Relaxed structures from a DFT study of the Σ51 (551)[1-10] symmetric tilt grain boundary in fcc Ir

They can include metastable forms and reference structures, such as a clean host or a free molecule. Learned potentials proposed many of the starting structures, and made any amorphous part.

One form of the boundary (Ir42), relaxed in r2SCAN:
{"group": "Cmcm", "cell": {"a": 2.719, "b": 19.416, "c": 23.193}, "sites": [["Ir", "4c", 0, 0.0611, 0.25], ["Ir", "4c", 0, 0.0903, 0.75], ["Ir", "4c", 0, 0.2138, 0.75], ["Ir", "8f", 0, 0.0793, 0.1252], ["Ir", "8f", 0, 0.0984, 0.0108], ["Ir", "8f", 0, 0.1179, 0.6058], ["Ir", "8f", 0, 0.273, 0.1506], ["Ir", "8f", 0, 0.2942, 0.0363], ["Ir", "8f", 0, 0.3133, 0.5798], ["Ir", "8f", 0, 0.3366, 0.6948], ["Ir", "8f", 0, 0.4733, 0.1723], ["Ir", "8f", 0, 0.4901, 0.0583]]}

One form of the boundary (Ir42), relaxed in r2SCAN:
{"group": "Cmc2_1", "cell": {"a": 2.719, "b": 19.416, "c": 23.095}, "sites": [["Ir", "4a", 0, 0.0425, 0.7201], ["Ir", "4a", 0, 0.0581, 0.6044], ["Ir", "4a", 0, 0.0798, 0.4891], ["Ir", "4a", 0, 0.0959, 0.8544], ["Ir", "4a", 0, 0.0979, 0.3735], ["Ir", "4a", 0, 0.0991, 0.2449], ["Ir", "4a", 0, 0.1195, 0.9658], ["Ir", "4a", 0, 0.1361, 0.0828], ["Ir", "4a", 0, 0.1748, 0.7702], ["Ir", "4a", 0, 0.2238, 0.2215], ["Ir", "4a", 0, 0.2573, 0.6252], ["Ir", "4a", 0, 0.2745, 0.5109], ["Ir", "4a", 0, 0.2909, 0.3897], ["Ir", "4a", 0, 0.3004, 0.8212], ["Ir", "4a", 0, 0.3133, 0.9414], ["Ir", "4a", 0, 0.3337, 0.0577], ["Ir", "4a", 0, 0.3523, 0.1741], ["Ir", "4a", 0, 0.4498, 0.6531], ["Ir", "4a", 0, 0.4702, 0.5362], ["Ir", "4a", 0, 0.4907, 0.4214], ["Ir", "4a", 0, 0.4918, 0.8079]]}

One form of the boundary (Ir42), relaxed in r2SCAN:
{"group": "Cmcm", "cell": {"a": 2.719, "b": 19.416, "c": 23.241}, "sites": [["Ir", "4c", 0, 0.0585, 0.25], ["Ir", "4c", 0, 0.2207, 0.75], ["Ir", "4c", 0, 0.3894, 0.25], ["Ir", "8f", 0, 0.0781, 0.1257], ["Ir", "8f", 0, 0.0987, 0.0113], ["Ir", "8f", 0, 0.1172, 0.6045], ["Ir", "8f", 0, 0.2743, 0.1506], ["Ir", "8f", 0, 0.2939, 0.036], ["Ir", "8f", 0, 0.3131, 0.5801], ["Ir", "8f", 0, 0.338, 0.6941], ["Ir", "8f", 0, 0.4737, 0.173], ["Ir", "8f", 0, 0.4898, 0.058]]}

The cleaved cell (Ir42), relaxed in r2SCAN:
42
Lattice="2.7188 0 0 1.3594 9.7081 0 0 0 36.1931" pbc="T T F"
Ir 2.038 1.603 7.1
Ir 2.038 5.426 7.609
Ir 2.038 9.291 8.073
Ir 0.679 3.369 8.54
Ir 3.398 7.188 9.019
Ir 2.038 1.272 9.672
Ir 2.038 5.064 10.192
Ir 2.038 8.853 10.706
Ir 0.679 2.964 11.272
Ir 3.398 6.799 11.775
Ir 2.038 0.896 12.33
Ir 2.038 4.703 12.845
Ir 2.038 8.516 13.362
Ir 0.679 2.591 13.956
Ir 3.398 6.417 14.431
Ir 2.038 0.479 15.019
Ir 2.038 4.359 15.511
Ir 2.038 8.059 16.032
Ir 0.679 0.711 17.331
Ir 0.679 3.11 17.305
Ir 3.398 6.057 17.283
Ir 2.038 8.028 18.599
Ir 2.038 4.341 19.112
Ir 2.038 0.445 19.622
Ir 3.398 6.394 20.206
Ir 0.679 2.566 20.637
Ir 2.038 8.48 21.258
Ir 2.038 4.661 21.753
Ir 2.038 0.875 22.283
Ir 3.398 6.765 22.853
Ir 0.679 2.956 23.369
Ir 2.038 8.855 23.939
Ir 2.038 5.042 24.467
Ir 2.038 1.232 24.962
Ir 3.398 7.128 25.518
Ir 0.679 3.312 26.022
Ir 2.038 9.255 26.579
Ir 2.038 5.427 27.143
Ir 2.038 1.66 27.711
Ir 0.679 3.664 28.627
Ir 3.398 8.77 28.683
Ir 3.398 6.45 29.093

The cleaved cell (Ir42), relaxed in r2SCAN:
42
Lattice="2.7188 0 0 1.3594 9.7081 0 0 0 36.1931" pbc="T T F"
Ir 2.038 4.924 6.421
Ir 3.398 6.557 7.8
Ir 0.679 3.613 8.172
Ir 3.398 8.887 8.156
Ir 2.038 1.658 9.223
Ir 2.038 5.461 9.791
Ir 2.038 9.256 10.319
Ir 0.679 3.347 10.867
Ir 3.398 7.139 11.372
Ir 2.038 1.254 11.924
Ir 2.038 5.041 12.445
Ir 2.038 8.87 12.957
Ir 0.679 2.963 13.549
Ir 3.398 6.775 14.049
Ir 2.038 0.882 14.613
Ir 2.038 4.678 15.153
Ir 2.038 8.493 15.641
Ir 0.679 2.575 16.248
Ir 3.398 6.408 16.698
Ir 2.038 0.462 17.281
Ir 2.038 4.346 17.792
Ir 2.038 8.042 18.303
Ir 0.679 0.734 19.57
Ir 0.679 3.135 19.612
Ir 3.398 6.06 19.606
Ir 2.038 8.066 20.862
Ir 2.038 4.369 21.418
Ir 2.038 0.482 21.878
Ir 3.398 6.436 22.472
Ir 0.679 2.592 22.941
Ir 2.038 8.514 23.527
Ir 2.038 4.707 24.054
Ir 2.038 0.891 24.564
Ir 3.398 6.779 25.136
Ir 0.679 2.989 25.623
Ir 2.038 8.881 26.175
Ir 2.038 5.088 26.829
Ir 2.038 1.26 27.2
Ir 3.398 7.218 27.774
Ir 0.679 3.312 28.275
Ir 2.038 9.27 28.812
Ir 2.038 1.616 29.772
